Relaxed surfaces of Hf2Te (C2/m)

Miller indices refer to the conventional cell with roughly a = 25.2 Å, b = 3.8 Å, c = 20.3 Å, beta = 123.5°. A slab's termination, or an adsorbate's site, needn't be the most stable one. Unless it was free, the lattice is the bulk crystal's, which may come from another functional.

A (113) slab (80 Hf and 40 Te atoms), relaxed in r2SCAN with the first 48 atoms held:
120
Lattice="12.4388 0 0 -2.9662 21.3479 0 0 0 26.9349" pbc="T T F"
Hf 11.393 3.322 11.448
Te 0.742 13.365 11.359
Hf -0.241 16.177 11.432
Hf -1.621 19.063 11.371
Hf 0.401 0.513 11.463
Hf 9.043 5.626 11.645
Hf 7.623 8.435 11.635
Hf 6.267 11.263 11.624
Te 5.323 14.112 11.677
Hf 3.287 0.103 12.336
Hf 1.931 2.931 12.324
Hf 0.511 5.74 12.315
Te 1.265 18.602 12.283
Hf 10.6 8.044 12.511
Hf 9.153 10.853 12.496
Hf 6.828 16.537 12.527
Hf 8.209 13.651 12.588
Te 5.846 19.349 12.601
Te 4.851 2.478 13.236
Hf 3.908 5.251 13.347
Te 6.666 5.997 13.312
Te -0.319 10.422 13.401
Hf 9.702 16.082 13.432
Hf 10.335 0.432 13.451
Te 9.296 3.217 13.534
Hf -1.358 13.207 13.484
Hf 8.748 18.905 13.503
Te 2.311 7.642 13.623
Hf 5.069 8.388 13.588
Te 4.126 11.161 13.699
Te 0.165 15.638 14.334
Hf -2.198 21.336 14.347
Hf -0.176 2.786 14.439
Hf 10.816 5.596 14.424
Hf -0.818 18.45 14.408
Hf 8.466 7.899 14.62
Hf 7.046 10.708 14.611
Hf 5.69 13.536 14.599
Te 4.746 16.385 14.652
Hf 2.71 2.376 15.311
Hf 1.354 5.204 15.3
Hf -0.066 8.014 15.29
Te 0.688 20.876 15.258
Hf 10.023 10.317 15.487
Hf 8.576 13.127 15.472
Hf 6.251 18.81 15.503
Te 8.235 0.275 15.576
Hf 7.632 15.924 15.564
Te 5.781 7.007 7.291
Te 7.76 19.932 7.262
Te 3.331 2.918 7.589
Te -1.337 11.218 7.591
Hf 9.663 14.248 7.72
Hf 8.522 17.073 7.691
Hf 5.752 4.363 7.996
Hf -1.159 16.625 8.404
Hf 11.933 0.969 8.519
Te 6.188 11.941 8.501
Hf -2.069 19.491 8.51
Hf -0.157 13.667 8.628
Hf 10.15 3.48 8.833
Hf 8.273 6.341 8.858
Hf 6.943 9.129 8.852
Te 1.653 16.26 8.96
Hf 2.375 0.699 9.28
Hf 0.89 3.475 9.315
Hf 9.809 8.798 9.481
Hf 8.908 11.575 9.532
Hf 0.733 19.059 9.459
Hf 7.379 14.367 9.581
Te 6.361 17.11 9.63
Hf 11.254 5.901 9.707
Te 5.212 0.167 9.971
Te 7.361 3.654 10.175
Te 0.29 8.332 10.212
Hf 4.468 3.01 10.344
Hf 5.694 6.137 10.436
Hf 7.907 19.534 10.409
Te 9.828 0.949 10.521
Te 2.842 5.383 10.601
Hf -0.791 11.056 10.577
Hf 10.206 13.961 10.595
Hf 9.288 16.71 10.606
Te 4.702 8.901 10.722
Te 4.275 4.738 16.213
Te 6.135 8.256 16.334
Hf 9.162 18.277 16.329
Hf 8.244 21.026 16.34
Hf 9.768 2.584 16.358
Te -0.852 12.69 16.414
Hf 3.283 7.502 16.498
Hf -1.896 15.453 16.526
Hf 4.509 10.629 16.591
Te 8.687 5.307 16.723
Te 1.616 9.985 16.76
Te 3.765 13.472 16.964
Hf 10.161 7.738 17.228
Te -0.35 17.877 17.305
Hf 0.069 2.064 17.403
Hf -1.368 20.621 17.354
Hf 11.607 4.841 17.454
Hf 5.278 15.928 17.476
Hf 8.087 10.165 17.62
Hf 6.602 12.94 17.655
Te 4.358 18.727 17.975
Hf 2.034 4.511 18.083
Hf 0.704 7.299 18.077
Hf -1.173 10.16 18.102
Hf 6.168 21.32 18.307
Te 2.789 1.698 18.434
Hf 9.482 12.671 18.416
Hf 8.08 15.496 18.425
Hf 7.17 18.362 18.531
Hf 3.225 9.276 18.939
Hf 9.928 17.914 19.243
Hf 8.786 20.739 19.215
Te 10.314 2.421 19.344
Te 5.646 10.721 19.346
Te 3.195 6.633 19.644
Te -1.749 15.055 19.673

A (11-3) slab (80 Hf and 40 Te atoms), relaxed in r2SCAN:
120
Lattice="12.4388 0 0 0.4957 19.4464 0 0 0 28.2301" pbc="T T F"
Te 10.971 15.845 7.304
Te 7.222 2.951 7.774
Hf 1.394 15.24 7.802
Te 4.569 11.191 7.92
Hf 4.209 14.14 7.901
Te 4.641 19.184 7.987
Hf 1.911 12.375 8.328
Hf 11.505 13.29 8.486
Hf 12.381 0.771 8.617
Te 9.591 11.075 8.611
Hf 9.593 1.74 8.676
Hf 12.389 10.252 9.028
Hf 10.665 18.271 8.971
Hf 6.748 0.484 9.093
Hf 2.766 9.288 9.107
Te 3 6.376 9.308
Hf 5.375 16.844 9.368
Hf 2.241 18.008 9.467
Hf 0.247 7.401 9.632
Hf 9.886 8.404 9.722
Te 7.905 6.284 9.936
Te 8.148 17.312 9.911
Hf 10.693 5.319 10.134
Te 6.009 14.133 10.138
Hf 12.412 16.191 10.163
Hf 3.011 15.127 10.322
Hf 1.083 4.436 10.358
Hf 8.117 3.394 10.723
Hf 3.852 12.234 10.848
Te 1.593 1.502 10.852
Te 10.32 14.256 10.928
Hf 11.123 2.566 10.975
Hf 0.865 13.238 10.969
Hf 8.75 0.505 11.491
Te 5.821 1.552 11.488
Hf 10.86 11.425 11.529
Hf 12.244 18.983 11.451
Te 4.252 9.356 11.58
Hf 1.329 10.414 11.631
Te 4.006 17.707 11.734
Hf 2.149 7.371 12.195
Hf 11.691 8.411 12.238
Te 8.749 9.443 12.172
Hf 10.072 16.999 12.225
Hf 6.735 18.164 12.29
Hf 9.166 6.527 12.722
Hf 5.003 15.141 12.667
Hf 1.581 16.385 12.705
Hf 12.079 5.545 12.826
Te 2.552 4.542 12.901
Te 7.074 4.55 13.338
Te 7.727 15.628 13.286
Hf 9.956 3.544 13.442
Te 5.379 12.345 13.419
Hf 11.889 14.409 13.444
Hf 0.445 2.505 13.462
Hf 2.464 13.399 13.461
Hf 10.326 0.67 14.051
Hf 7.412 1.674 14.057
Te 1.318 19.101 14.052
Hf 3.215 10.45 14.173
Hf 0.301 11.453 14.179
Te 9.804 12.47 14.178
Hf 0.67 8.58 14.788
Hf 10.182 9.619 14.768
Hf 11.673 17.161 14.786
Hf 8.659 18.171 14.769
Te 5.743 19.226 14.811
Te 3.552 7.574 14.892
Te 3.396 15.943 14.944
Te 8.074 7.582 15.329
Hf 10.987 6.579 15.404
Hf 1.46 5.596 15.508
Hf 9.542 15.185 15.525
Hf 6.119 16.43 15.563
Hf 4.387 13.406 15.94
Hf 11.375 3.713 15.992
Hf 8.478 4.753 16.035
Hf 1.05 14.571 16.005
Te 1.878 2.681 16.058
Te 7.117 13.863 16.496
Hf 9.298 1.71 16.599
Te 6.375 2.767 16.65
Hf 12.205 0.699 16.701
Te 4.806 10.572 16.742
Hf 1.877 11.619 16.739
Hf 11.318 12.587 16.779
Hf 11.942 9.558 17.255
Te 0.802 17.315 17.302
Hf 10.258 18.332 17.261
Te 9.034 10.622 17.378
Hf 7.271 19.336 17.382
Hf 2.51 8.73 17.507
Hf 9.544 7.688 17.872
Hf 8.111 16.443 17.908
Hf 12.373 6.804 18.096
Hf 11.149 15.38 18.068
Te 5.113 17.438 18.092
Te 2.721 5.84 18.294
Te 2.974 14.259 18.319
Hf 0.74 3.719 18.508
Hf 10.38 4.723 18.598
Hf 8.881 13.562 18.763
Te 7.627 5.748 18.922
Hf 5.748 14.726 18.862
Hf 7.861 2.836 19.123
Hf 3.879 11.64 19.137
Hf 10.676 1.871 19.202
Hf 0.457 13.299 19.259
Te 1.036 1.049 19.619
Hf 1.034 10.384 19.554
Hf 10.685 11.353 19.613
Hf 12.056 18.281 19.744
Hf 9.212 19.196 19.902
Te 6.481 12.386 20.243
Te 6.058 0.933 20.31
Hf 6.913 17.43 20.329
Hf 9.728 16.33 20.428
Te 3.404 9.173 20.456
Te 12.59 15.725 20.926
